Relaxed surfaces of AsMo3TaW10 (P3m1)

Miller indices refer to the conventional cell with roughly a = 4.5 Å, c = 13.8 Å. A slab's termination, or an adsorbate's site, needn't be the most stable one. Unless it was free, the lattice is the bulk crystal's, which may come from another functional.

A (0001) slab (1 As, 3 Mo, 1 Ta and 10 W atoms), relaxed in r2SCAN with the first 5 atoms held:
15
Lattice="4.473 0 0 -2.2365 3.8737 0 0 0 27.5749" pbc="T T F"
W 2.236 1.291 11.98
W 0 0 12.87
W 0 2.582 13.794
W 2.236 1.291 14.709
W 0 0 15.628
As 0 0 7.597
Mo 0 2.582 8.37
Ta 2.236 1.291 9.1
Mo 0 0 10.205
W 0 2.582 11.008
W 0 2.582 16.556
W 2.236 1.291 17.459
W 0 0 18.447
W 0 2.582 19.198
Mo 2.236 1.291 19.953

A (11-20) slab (5 As, 15 Mo, 5 Ta and 50 W atoms), relaxed in r2SCAN:
75
Lattice="7.7475 0 0 0 13.7183 0 0 0 23.846" pbc="T T F"
As 3.838 0.049 7.369
Mo 6.443 0.968 7.51
Ta 1.307 1.816 7.459
Mo 3.916 2.805 7.49
W 6.48 3.634 7.544
W 1.296 4.602 7.495
W 3.878 5.479 7.5
W 6.446 6.405 7.505
W 1.286 7.325 7.511
W 3.864 8.239 7.506
W 6.44 9.15 7.511
W 1.29 10.085 7.549
W 3.86 10.954 7.529
W 6.454 11.875 7.583
Mo 1.307 12.697 7.572
As 0.011 0.084 9.702
Mo 2.583 0.9 9.666
Ta 5.17 1.772 9.68
Mo 0.017 2.788 9.67
W 2.588 3.639 9.673
W 5.166 4.585 9.67
W 0.002 5.483 9.68
W 2.585 6.401 9.67
W 5.159 7.307 9.673
W 7.74 8.228 9.68
W 2.581 9.131 9.675
W 5.156 10.062 9.693
W 7.737 10.949 9.68
W 2.595 11.871 9.697
Mo 5.161 12.733 9.699
As 3.852 0.082 11.923
Mo 6.47 0.906 11.923
Ta 1.312 1.785 11.923
Mo 3.887 2.8 11.923
W 6.471 3.633 11.923
W 1.302 4.59 11.923
W 3.881 5.477 11.923
W 6.456 6.394 11.923
W 1.289 7.315 11.923
W 3.864 8.22 11.923
W 6.446 9.127 11.923
W 1.282 10.072 11.923
W 3.862 10.939 11.923
W 6.437 11.857 11.923
Mo 1.267 12.731 11.923
As 0.011 0.084 14.144
W 2.595 11.871 14.149
Mo 5.161 12.733 14.147
Mo 2.583 0.9 14.18
Ta 5.17 1.772 14.166
Mo 0.017 2.788 14.176
W 2.588 3.639 14.173
W 5.166 4.585 14.176
W 0.002 5.483 14.166
W 2.585 6.401 14.176
W 5.159 7.307 14.173
W 7.74 8.228 14.166
W 2.581 9.131 14.171
W 5.156 10.062 14.153
W 7.737 10.949 14.166
Mo 6.443 0.968 16.336
W 6.48 3.634 16.302
W 3.878 5.479 16.346
W 6.446 6.405 16.341
W 1.286 7.325 16.335
W 3.864 8.239 16.34
W 6.44 9.15 16.335
W 1.29 10.085 16.297
W 3.86 10.954 16.317
W 6.454 11.875 16.263
Mo 1.307 12.697 16.274
Ta 1.307 1.816 16.387
Mo 3.916 2.805 16.356
W 1.296 4.602 16.351
As 3.838 0.049 16.477

A (11-21) slab (5 As, 15 Mo, 5 Ta and 50 W atoms), relaxed in r2SCAN with the first 27 atoms held:
75
Lattice="7.7475 0 0 3.8737 13.8994 0 0 0 25.7689" pbc="T T F"
W 3.874 7.771 10.973
W 6.456 8.663 11.119
W 9.039 9.597 11.271
W 3.874 10.448 11.41
W 6.456 11.365 11.559
Mo 9.039 12.21 11.697
As 3.874 13.24 11.865
Mo 2.582 0.166 11.999
Ta 5.165 1.038 12.142
Mo 7.747 2.037 12.304
W 2.582 2.862 12.439
W 5.165 3.811 12.594
W 7.747 4.689 12.737
W 2.582 5.601 12.885
W 5.165 6.505 13.033
W 7.747 7.411 13.181
W 2.582 8.303 13.326
W 5.165 9.237 13.478
W 7.747 10.088 13.617
W 10.33 11.005 13.766
Mo 5.165 11.85 13.904
As 7.747 12.88 14.072
Mo 10.33 13.706 14.207
Ta 1.291 0.678 14.349
Mo 3.874 1.677 14.512
W 6.456 2.502 14.646
W 1.291 3.451 14.801
As 0.058 0.105 7.673
Mo 2.528 1.078 7.724
Ta 5.159 1.853 7.808
Mo 7.731 2.811 7.962
W 2.57 3.606 8.122
W 5.145 4.541 8.231
W 7.747 5.414 8.386
W 2.57 6.345 8.526
W 5.157 7.224 8.69
W 7.74 8.129 8.83
W 2.583 9.017 8.966
W 5.171 9.928 9.151
W 7.754 10.763 9.265
W 10.336 11.67 9.417
Mo 5.194 12.525 9.484
As 7.737 13.546 9.546
Mo 6.41 0.543 9.796
Ta 1.285 1.41 9.934
Mo 3.88 2.4 10.091
W 6.446 3.243 10.242
W 1.282 4.185 10.38
W 3.867 5.062 10.531
W 6.455 5.972 10.672
W 9.031 6.873 10.821
W 3.877 4.332 14.944
W 6.466 5.238 15.099
W 9.047 6.138 15.244
W 3.883 7.052 15.385
W 6.477 7.945 15.534
W 9.055 8.863 15.66
W 3.883 9.752 15.807
W 6.48 10.672 15.955
Mo 9.072 11.522 16.151
Mo 6.289 13.376 16.43
Ta 5.128 0.36 16.535
Mo 7.771 1.371 16.734
W 2.572 2.177 16.752
W 5.171 3.124 16.95
W 7.755 3.995 17.09
W 2.582 4.896 17.238
W 5.181 5.785 17.379
W 7.768 6.696 17.528
As 11.144 12.848 17.474
W 2.627 7.582 17.655
W 5.253 8.532 17.782
W 7.832 9.356 17.909
W 10.426 10.271 17.966
Mo 5.298 11.035 18.108

A (10-10) slab (3 As, 9 Mo, 3 Ta and 30 W atoms), relaxed in r2SCAN with the first 15 atoms held:
45
Lattice="4.473 0 0 0 13.7183 0 0 0 25.2299" pbc="T T F"
Mo 0 0.897 11.324
W 0 3.629 11.324
W 0 6.404 11.324
W 0 9.142 11.324
W 0 11.879 11.324
Ta 2.236 1.781 12.615
W 2.236 4.59 12.615
W 2.236 7.32 12.615
W 2.236 10.088 12.615
Mo 2.236 12.736 12.615
As 0 0.061 13.906
Mo 0 2.793 13.906
W 0 5.48 13.906
W 0 8.239 13.906
W 0 10.951 13.906
Mo 2.236 0.865 7.569
W 2.236 3.529 7.621
W 2.236 6.327 7.611
W 2.236 9.075 7.611
W 2.236 11.763 7.662
Ta 0 1.758 8.701
W 0 4.561 8.71
W 0 7.281 8.729
W 0 10.022 8.753
Mo 0 12.681 8.778
Mo 2.236 2.797 10.022
W 2.236 5.491 10.024
W 2.236 8.24 10.037
W 2.236 10.955 10.037
As 2.236 0.135 10.079
Mo 2.236 0.93 15.204
W 2.236 3.636 15.198
W 2.236 6.393 15.203
W 2.236 9.127 15.206
W 2.236 11.892 15.168
Ta 0 1.8 16.525
W 0 4.617 16.503
W 0 7.358 16.517
W 0 10.102 16.473
Mo 0 12.703 16.493
W 2.236 11.103 17.545
Mo 2.236 2.906 17.61
W 2.236 5.6 17.616
W 2.236 8.334 17.614
As 2.236 0.143 17.723

A (11-22) slab (5 As, 15 Mo, 5 Ta and 50 W atoms), relaxed in r2SCAN with the first 31 atoms held:
75
Lattice="7.7475 0 0 0 14.4291 0 0 0 26.4876" pbc="T T F"
Mo 2.582 13.896 11.115
W 3.874 7.139 11.264
Ta 5.165 0.307 11.389
W 6.456 7.998 11.544
Mo 0 1.269 11.703
W 1.291 8.898 11.838
W 2.582 2.063 11.962
W 3.874 9.718 12.105
W 5.165 2.978 12.26
W 6.456 10.601 12.393
W 0 3.824 12.536
Mo 1.291 11.415 12.659
W 2.582 4.702 12.822
As 3.874 12.407 12.982
W 5.165 5.573 13.106
Mo 6.456 13.202 13.241
W 0 6.446 13.391
Ta 1.291 14.043 13.515
W 2.582 7.305 13.671
Mo 3.874 0.575 13.829
W 5.165 8.205 13.964
W 6.456 1.37 14.088
W 0 9.025 14.232
W 1.291 2.284 14.386
W 2.582 9.908 14.519
W 3.874 3.13 14.662
Mo 5.165 10.722 14.785
W 6.456 4.009 14.949
As 0 11.714 15.108
W 1.291 4.879 15.232
Mo 2.582 12.509 15.368
Mo 0.021 2.767 7.609
W 2.502 3.546 7.929
W 5.113 4.435 8.127
W 7.695 5.191 8.384
W 2.538 6.107 8.657
W 5.138 6.947 8.922
As 3.962 13.761 8.956
Mo 6.407 0.296 9.054
W 7.733 7.832 9.193
Ta 1.275 1.02 9.256
Mo 3.856 1.958 9.541
W 2.583 8.695 9.468
W 6.436 2.761 9.815
W 5.156 9.548 9.795
W 7.734 10.371 10.048
W 1.293 3.667 10.154
W 2.556 11.231 10.325
W 3.878 4.531 10.421
Mo 5.214 12.056 10.53
As 0.017 13.089 10.632
W 6.464 5.412 10.711
W 1.286 6.284 10.99
W 3.879 5.737 15.505
Ta 5.188 13.363 15.726
W 6.461 6.593 15.787
Mo 0.015 14.327 16.007
W 1.301 7.49 16.063
W 2.61 0.755 16.158
W 3.884 8.345 16.359
W 5.183 1.631 16.457
W 6.5 9.18 16.64
W 0.021 2.467 16.74
Mo 1.337 10.027 16.912
W 2.582 3.335 17.013
As 3.926 11.024 17.187
W 5.173 4.192 17.298
Mo 6.585 11.708 17.382
W 0.013 5.067 17.575
Ta 1.301 12.637 17.584
W 2.612 5.949 17.849
W 5.24 6.81 18.111
W 0.06 7.62 18.389
W 2.63 8.478 18.576
Mo 5.28 9.205 18.828

A (01-12) slab (4 As, 12 Mo, 4 Ta and 40 W atoms), relaxed in r2SCAN with the first 24 atoms held:
60
Lattice="4.473 0 0 0 15.7548 0 0 0 29.0307" pbc="T T F"
W 2.236 3.795 12.175
W 2.236 9.079 12.157
Mo 2.236 14.264 12.194
As 0 0.053 12.805
W 0 5.267 12.826
W 0 10.5 12.837
Mo 2.236 1.416 13.518
W 2.236 6.677 13.513
W 2.236 11.959 13.496
Ta 0 2.821 14.208
W 0 8.117 14.183
W 0 13.345 14.196
Mo 2.236 4.337 14.835
W 2.236 9.548 14.857
W 2.236 14.789 14.864
W 0 5.7 15.548
W 0 10.983 15.53
Mo 0 0.414 15.567
As 2.236 1.958 16.178
W 2.236 7.172 16.199
W 2.236 12.405 16.21
Mo 0 3.321 16.891
W 0 8.582 16.886
W 0 13.864 16.869
W 0 9.66 7.74
W 2.236 11.108 8.265
W 2.236 5.799 8.379
W 0 7.204 8.863
Mo 0 12.44 8.947
W 0 1.968 9.048
W 2.236 8.652 9.299
As 2.236 13.985 9.397
W 2.236 3.365 9.526
W 0 4.74 10.029
Mo 0 15.215 10.11
W 0 10.073 10.167
Ta 2.236 0.875 10.744
W 2.236 6.221 10.822
W 2.236 11.459 10.815
Mo 0 2.401 11.465
W 0 7.64 11.455
W 0 12.894 11.535
Ta 2.236 4.737 17.548
W 2.236 10.028 17.576
W 2.236 15.266 17.551
Mo 0 6.228 18.235
W 0 11.454 18.218
W 0 0.967 18.318
Mo 2.236 2.32 18.914
W 2.236 7.599 18.902
W 2.236 12.925 19.006
W 0 14.312 19.504
As 0 3.703 19.562
W 0 9.055 19.705
W 2.236 15.713 19.997
Mo 2.236 5.22 20.135
W 2.236 10.48 20.165
W 0 11.883 20.664
Ta 0 6.56 20.855
Mo 2.236 8.094 21.326

A (11-24) slab (6 As, 18 Mo, 6 Ta and 60 W atoms), relaxed in r2SCAN with the first 47 atoms held:
90
Lattice="7.7475 0 0 0 16.3775 0 0 0 29.2302" pbc="T T F"
W 1.291 4.91 11.796
W 0 9.173 11.906
Mo 6.456 13.464 12.035
W 5.165 1.402 12.179
W 3.874 5.679 12.298
W 2.582 9.951 12.413
Ta 1.291 14.205 12.517
W 0 2.147 12.665
W 6.456 6.436 12.791
Mo 5.165 10.668 12.881
Mo 3.874 15.052 13.07
W 2.582 2.921 13.17
W 1.291 7.229 13.308
As 0 11.542 13.451
W 6.456 15.752 13.527
W 5.165 3.688 13.669
W 3.874 7.951 13.78
Mo 2.582 12.243 13.908
W 1.291 0.18 14.052
W 0 4.458 14.171
W 6.456 8.729 14.287
Ta 5.165 12.983 14.391
W 3.874 0.926 14.538
W 2.582 5.214 14.665
Mo 1.291 9.446 14.755
Mo 0 13.83 14.943
W 6.456 1.7 15.043
W 5.165 6.007 15.182
As 3.874 10.32 15.324
W 2.582 14.53 15.4
W 1.291 2.466 15.543
W 0 6.729 15.653
Mo 6.456 11.021 15.781
W 5.165 15.336 15.925
W 3.874 3.236 16.045
W 2.582 7.507 16.16
Ta 1.291 11.761 16.264
W 0 16.081 16.411
W 6.456 3.992 16.538
Mo 5.165 8.225 16.628
Mo 3.874 12.609 16.817
W 2.582 0.478 16.916
W 1.291 4.785 17.055
As 0 9.099 17.198
W 6.456 13.309 17.273
W 5.165 1.245 17.416
W 3.874 5.508 17.526
Mo 0.033 2.394 7.655
W 2.506 3.055 8.13
Mo 6.428 16.154 8.407
W 5.098 3.868 8.56
Ta 1.263 0.317 8.819
W 7.698 4.551 9.01
Mo 3.875 1.092 9.305
W 2.536 5.357 9.511
As 7.673 14.089 9.707
W 6.433 1.856 9.785
W 5.14 6.103 9.988
Mo 2.515 14.756 10.248
W 1.302 2.613 10.331
W 7.724 6.891 10.48
Ta 5.19 15.409 10.621
W 3.881 3.37 10.798
W 2.572 7.637 10.969
Mo 0.918 11.846 11.224
Mo 7.745 16.285 11.196
W 6.461 4.161 11.32
W 5.156 8.401 11.51
As 3.818 12.738 11.579
W 2.601 0.578 11.652
Mo 2.67 9.691 17.57
W 1.282 14.155 17.752
W 0.01 2.015 17.91
W 6.463 6.295 18.045
Ta 5.108 10.533 17.966
W 3.883 14.882 18.238
W 2.595 2.79 18.405
Mo 1.319 6.963 18.444
W 6.465 15.63 18.722
W 5.193 3.544 18.886
As 3.926 7.778 19.078
W 1.304 0.056 19.218
W 0.018 4.318 19.436
W 3.915 0.813 19.694
W 2.638 5.025 19.837
W 6.51 1.58 20.205
Mo 5.202 5.67 20.27
W 1.374 2.41 20.652
W 3.963 3.034 21.085
W 6.444 3.718 21.55

A (10-11) slab (3 As, 9 Mo, 3 Ta and 30 W atoms), relaxed in r2SCAN with the first 15 atoms held:
45
Lattice="4.473 0 0 2.2365 14.2547 0 0 0 25.3575" pbc="T T F"
Mo 4.473 0.582 11.194
W 2.236 5.29 11.181
W 4.473 10.029 11.178
W 4.473 3.169 11.924
W 2.236 7.954 11.934
Mo 4.473 12.662 11.922
W 2.236 1.036 12.664
W 4.473 5.823 12.674
Mo 2.236 10.502 12.653
W 2.236 3.707 13.418
W 4.473 8.433 13.411
Ta 2.236 13.162 13.404
W 4.473 1.611 14.168
W 2.236 6.341 14.162
As 4.473 11.155 14.18
Mo 2.236 1.69 7.604
W 4.473 6.371 7.626
W 2.236 11.176 7.733
W 2.237 4.127 8.278
W 4.473 8.893 8.309
Mo 2.236 13.731 8.253
W 4.473 2.103 8.937
W 2.236 6.859 8.902
Mo 4.473 11.524 8.946
W 4.473 4.756 9.641
W 2.237 9.484 9.643
Ta 4.473 14.237 9.636
W 2.236 2.692 10.459
W 4.473 7.401 10.454
As 2.236 12.26 10.51
W 4.473 4.215 14.875
W 2.236 8.972 14.899
Mo 4.473 13.788 14.92
W 2.237 2.138 15.663
W 4.473 6.869 15.702
Mo 2.236 11.698 15.673
W 4.473 0.038 16.406
W 2.237 4.773 16.446
Mo 4.473 9.506 16.351
W 2.236 7.432 16.989
W 4.473 2.688 17.08
Ta 4.473 12.289 17.128
As 2.236 9.976 17.63
W 2.237 0.674 17.712
W 4.473 5.195 17.709

A (11-23) slab (6 As, 18 Mo, 6 Ta and 60 W atoms), relaxed in r2SCAN with the first 48 atoms held:
90
Lattice="7.7475 0 0 3.8737 15.2712 0 0 0 29.7704" pbc="T T F"
W 6.456 4.771 11.879
W 7.747 9.837 11.867
Ta 9.039 14.906 11.856
Mo 7.747 0.544 12.301
W 9.039 5.593 12.281
W 10.33 10.671 12.275
W 2.582 1.294 12.668
W 3.874 6.418 12.684
Mo 5.165 11.441 12.651
W 5.165 2.158 13.091
W 6.456 7.23 13.081
As 7.747 12.378 13.11
W 7.747 2.958 13.482
W 9.039 8.08 13.497
Mo 10.33 13.129 13.477
W 2.582 3.788 13.888
W 3.874 8.855 13.876
Ta 5.165 13.923 13.866
W 5.165 4.61 14.29
W 6.456 9.689 14.284
Mo 7.747 14.832 14.31
W 6.456 0.312 14.677
W 7.747 5.436 14.694
Mo 9.039 10.458 14.66
W 1.291 1.176 15.1
W 2.582 6.247 15.09
As 3.874 11.395 15.119
W 3.874 1.975 15.491
W 5.165 7.097 15.506
Mo 6.456 12.147 15.486
W 6.456 2.805 15.897
W 7.747 7.872 15.885
Ta 9.039 12.941 15.875
W 1.291 3.628 16.299
W 2.582 8.706 16.293
Mo 3.874 13.85 16.319
W 3.874 4.453 16.703
Mo 5.165 9.476 16.669
W 6.456 14.6 16.686
W 5.165 0.193 17.109
W 6.456 5.264 17.099
As 7.747 10.413 17.128
W 7.747 0.993 17.5
W 9.039 6.115 17.515
Mo 10.33 11.164 17.495
W 2.582 1.823 17.906
W 3.874 6.889 17.894
Ta 5.165 11.958 17.884
Mo 2.585 1.078 7.66
Ta 5.077 1.73 7.992
Mo 7.743 2.539 8.389
W 2.527 3.29 8.755
W 5.13 4.149 9.154
As 7.679 14.396 9.165
W 7.725 4.892 9.54
Mo 10.236 15.195 9.538
Ta 1.314 0.593 9.831
W 2.554 5.775 9.94
Mo 3.872 1.551 10.3
W 5.155 6.568 10.347
W 6.46 2.276 10.668
W 7.724 7.381 10.737
Mo 8.699 12.402 10.866
W 1.286 3.138 11.085
W 2.564 8.185 11.131
As 3.8 13.319 11.12
W 3.869 3.967 11.486
Mo 6.46 14.107 11.497
W 5.154 9.019 11.568
W 5.167 2.618 18.292
W 6.461 7.733 18.309
Mo 7.777 12.927 18.279
Mo 9.086 8.439 18.618
W 10.356 13.663 18.618
W 7.759 3.47 18.704
W 2.596 4.295 19.099
As 3.931 9.395 19.057
W 5.153 14.509 19.062
W 3.875 0.022 19.445
W 5.189 5.103 19.481
W 6.468 0.83 19.85
W 7.756 5.937 19.933
W 1.305 1.677 20.239
W 2.636 6.67 20.249
W 3.915 2.485 20.613
Mo 5.189 7.388 20.589
W 6.513 3.319 21.028
W 1.367 4.197 21.382
W 3.956 4.857 21.727
W 6.435 5.616 22.1

A (10-13) slab (4 As, 12 Mo, 4 Ta and 40 W atoms), relaxed in r2SCAN with the first 22 atoms held:
60
Lattice="4.473 0 0 2.2365 17.979 0 0 0 26.5544" pbc="T T F"
W 2.236 14.519 11.24
W 4.473 16.754 11.44
W 4.473 1.021 11.65
W 2.236 3.222 11.823
As 4.473 5.506 12.065
Ta 2.236 7.653 12.192
W 4.473 9.898 12.401
W 2.236 12.145 12.613
W 4.473 14.383 12.816
W 2.236 16.608 13.009
W 2.236 0.844 13.193
Mo 4.473 3.041 13.361
Mo 2.236 5.31 13.591
Mo 4.473 7.591 13.831
W 2.236 9.797 14.008
W 4.473 12.016 14.195
W 2.236 14.25 14.396
W 4.473 16.496 14.606
W 4.473 0.718 14.778
As 2.236 3.002 15.021
Ta 4.473 5.149 15.148
W 2.236 7.394 15.357
As 2.237 5.774 7.486
Mo 4.473 7.949 7.634
Mo 4.473 12.83 8.022
W 2.237 14.604 8.209
W 4.473 17.269 8.386
W 4.473 0.993 8.539
W 2.234 3.543 8.819
W 4.473 5.824 8.902
Mo 2.237 8.005 9.027
Ta 4.473 10.145 9.181
W 2.236 12.425 9.475
W 4.473 14.687 9.642
W 2.237 16.851 9.847
W 2.237 1.146 10.047
W 4.472 3.359 10.209
Mo 2.237 5.571 10.383
Mo 4.473 7.839 10.627
Mo 2.237 10.077 10.822
W 4.473 12.298 11.041
W 4.473 9.625 15.548
W 2.237 11.899 15.744
W 4.473 14.13 15.977
W 2.237 16.326 16.194
Mo 2.236 0.536 16.329
Mo 4.473 2.824 16.636
Mo 2.237 5.029 16.853
W 4.473 7.247 16.96
W 2.236 9.543 17.149
W 4.473 11.708 17.345
W 2.236 14.003 17.55
W 4.473 16.094 17.664
As 4.473 0.442 17.903
Ta 2.236 2.604 18.018
W 4.474 4.945 18.161
W 2.236 7.418 18.468
W 4.473 9.124 18.599
W 2.236 11.86 18.824
W 4.473 13.567 18.973

A (02-25) slab (7 As, 21 Mo, 7 Ta and 70 W atoms), relaxed in r2SCAN with the first 50 atoms held:
105
Lattice="4.473 0 0 -2.2365 33.5844 0 0 0 28.0707" pbc="T T F"
W 0 20.915 11.646
W 2.236 27.64 11.639
Ta 2.236 0.71 11.683
W 0 7.469 11.654
Mo 2.236 14.128 11.695
As 0 15.725 12.148
Mo 0 2.282 12.155
W 2.236 8.964 12.179
W 2.236 22.386 12.187
W 0 29.09 12.197
W 2.236 3.709 12.728
W 0 10.447 12.713
Mo 2.236 17.153 12.721
W 0 23.886 12.709
W 2.236 30.593 12.716
W 0 5.24 13.228
W 2.236 11.965 13.222
W 2.236 25.378 13.236
Ta 0 18.62 13.266
Mo 0 32.037 13.277
As 0 0.05 13.73
Mo 2.236 20.191 13.737
W 2.236 6.711 13.77
W 0 13.414 13.779
W 0 26.874 13.761
Mo 2.236 1.478 14.303
W 0 8.211 14.291
W 2.236 14.918 14.299
W 0 21.618 14.31
W 2.236 28.356 14.295
Ta 0 2.945 14.848
W 2.236 9.703 14.819
W 2.236 23.149 14.81
W 0 29.874 14.804
Mo 0 16.362 14.86
Mo 2.236 4.516 15.319
W 0 11.199 15.343
As 2.236 17.959 15.313
W 0 24.62 15.352
W 2.236 31.324 15.362
W 0 5.943 15.892
W 2.236 12.681 15.877
Mo 0 19.387 15.885
W 2.236 26.12 15.874
W 0 32.827 15.881
Mo 0 0.687 16.442
W 2.236 7.474 16.393
W 0 14.199 16.386
Ta 2.236 20.854 16.43
W 0 27.612 16.401
W 0 9.111 7.737
W 2.236 10.604 8.097
Mo 0 11.978 8.638
W 2.236 5.336 8.744
As 2.236 13.567 8.92
W 0 6.775 9.103
W 2.236 26.982 9.273
W 2.236 8.259 9.387
Mo 0 14.818 9.674
W 0 28.463 9.698
W 0 1.578 9.802
W 2.236 3.027 10.141
W 0 9.761 10.109
Ta 2.236 16.364 10.145
Mo 2.236 29.884 10.208
W 0 23.241 10.304
W 0 4.457 10.512
W 2.236 11.202 10.607
As 0 31.488 10.563
Mo 0 17.964 10.689
W 2.236 24.668 10.699
W 0 26.151 11.007
W 2.236 5.995 11.141
Mo 2.236 32.815 11.127
W 0 12.706 11.186
W 2.236 19.384 11.225
As 2.236 2.228 16.899
W 0 8.926 16.924
W 2.236 15.665 16.926
Mo 0 22.411 16.938
W 2.236 29.133 17.009
Mo 0 3.75 17.361
W 0 30.575 17.371
W 2.236 10.447 17.457
W 0 17.182 17.548
W 2.236 23.841 17.461
W 2.236 32.048 17.733
Ta 2.236 5.214 17.974
W 0 11.926 17.968
Mo 2.236 18.568 18.018
W 0 25.369 18.074
Mo 0 6.765 18.45
W 2.236 26.826 18.407
As 0 20.033 18.488
W 2.236 13.446 18.591
W 0 28.281 18.789
Mo 2.236 21.6 18.938
W 2.236 8.212 18.971
W 0 14.896 18.953
W 2.236 16.34 19.32
W 0 9.717 19.458
Ta 0 23.029 19.497
Mo 2.236 24.59 19.83
W 2.236 11.144 19.964
W 0 12.601 20.367

A (02-23) slab (6 As, 18 Mo, 6 Ta and 60 W atoms), relaxed in r2SCAN with the first 37 atoms held:
90
Lattice="4.473 0 0 -2.2365 29.7963 0 0 0 26.9992" pbc="T T F"
W 0 20.7 11.367
W 2.236 3.845 11.495
Ta 2.236 16.79 11.621
As 0 0.056 11.697
W 0 12.953 11.844
W 0 25.95 11.948
W 2.236 9.097 12.075
W 2.236 22.054 12.196
W 0 5.234 12.309
Mo 0 18.225 12.415
Mo 2.236 1.33 12.56
Mo 2.236 14.245 12.699
W 2.236 27.248 12.8
W 0 10.432 12.912
W 0 23.401 13.028
W 2.236 6.557 13.151
W 2.236 19.499 13.278
Ta 0 2.647 13.404
As 0 15.71 13.481
W 0 28.607 13.627
W 2.236 11.808 13.731
W 2.236 24.751 13.858
W 0 7.912 13.979
W 0 20.888 14.092
Mo 2.236 4.083 14.199
Mo 2.236 16.984 14.344
Mo 0 0.103 14.482
W 0 13.105 14.584
W 0 26.086 14.695
W 2.236 9.258 14.811
W 2.236 22.211 14.934
W 0 5.356 15.062
Ta 0 18.301 15.188
As 2.236 1.567 15.264
W 2.236 14.464 15.411
W 2.236 27.461 15.515
W 0 10.608 15.642
W 0 10.165 7.732
W 2.236 6.258 7.943
W 0 2.338 8.216
W 2.236 11.537 8.436
W 0 7.604 8.597
W 2.236 3.708 8.826
Mo 2.236 29.669 9.048
W 2.236 8.991 9.208
Mo 0 12.806 9.244
W 0 5.038 9.486
W 0 25.782 9.478
W 2.236 21.903 9.718
Ta 2.236 1.133 9.818
As 2.236 14.298 9.922
W 0 18.022 9.966
W 0 10.306 10.196
W 2.236 27.141 10.173
W 2.236 6.408 10.418
W 0 23.241 10.392
W 2.236 19.384 10.627
Mo 0 2.559 10.673
Mo 0 15.471 10.758
Mo 0 28.425 10.829
W 2.236 11.612 10.989
W 2.236 24.596 11.019
W 0 7.749 11.209
W 0 23.568 15.785
W 2.236 6.723 15.977
Mo 2.236 19.713 16.029
Mo 0 2.836 16.071
Mo 0 15.719 16.239
W 0 28.768 16.338
W 2.236 11.939 16.37
W 0 8.089 16.608
W 2.236 24.908 16.583
W 0 20.999 16.834
Ta 2.236 4.152 16.977
As 2.236 17.05 17.029
W 0 13.292 17.06
W 0 0.327 17.257
W 2.236 9.411 17.29
W 0 26.271 17.512
Mo 0 5.613 17.572
Mo 0 18.49 17.796
W 2.236 22.353 17.764
Mo 2.236 1.555 17.959
W 2.236 27.593 18.168
W 0 23.717 18.394
As 0 2.959 18.626
Ta 2.236 19.759 18.646
W 0 28.939 18.814
W 2.236 25.054 19.062
Mo 0 21.224 19.306
